Relaxed crystal structures

K2CaMgSb2 (Ibam), relaxed in PBE:
{"group": "Ibam", "cell": {"a": 7.24, "b": 16.501, "c": 7.242}, "sites": [["K", "8j", 0.2689, 0.3206, 0], ["Ca", "4b", 0.5, 0, 0.25], ["Mg", "4a", 0, 0, 0.25], ["Sb", "8j", 0.2327, 0.1007, 0]]}

RbSbSe2 (C2/c), relaxed in PBE:
{"group": "C2/c", "cell": {"a": 9.374, "b": 10.464, "c": 7.338, "beta": 120.32}, "sites": [["Rb", "4e", 0, 0.1495, 0.25], ["Sb", "4e", 0, 0.5757, 0.25], ["Se", "8f", 0.2032, 0.4247, 0.2124]]}

Cs2AgSb (Cmcm), relaxed in PBE:
{"group": "Cmcm", "cell": {"a": 11.743, "b": 8.562, "c": 6.974}, "sites": [["Cs", "8g", 0.1683, 0.6564, 0.25], ["Ag", "4a", 0, 0, 0], ["Sb", "4c", 0, 0.2443, 0.25]]}
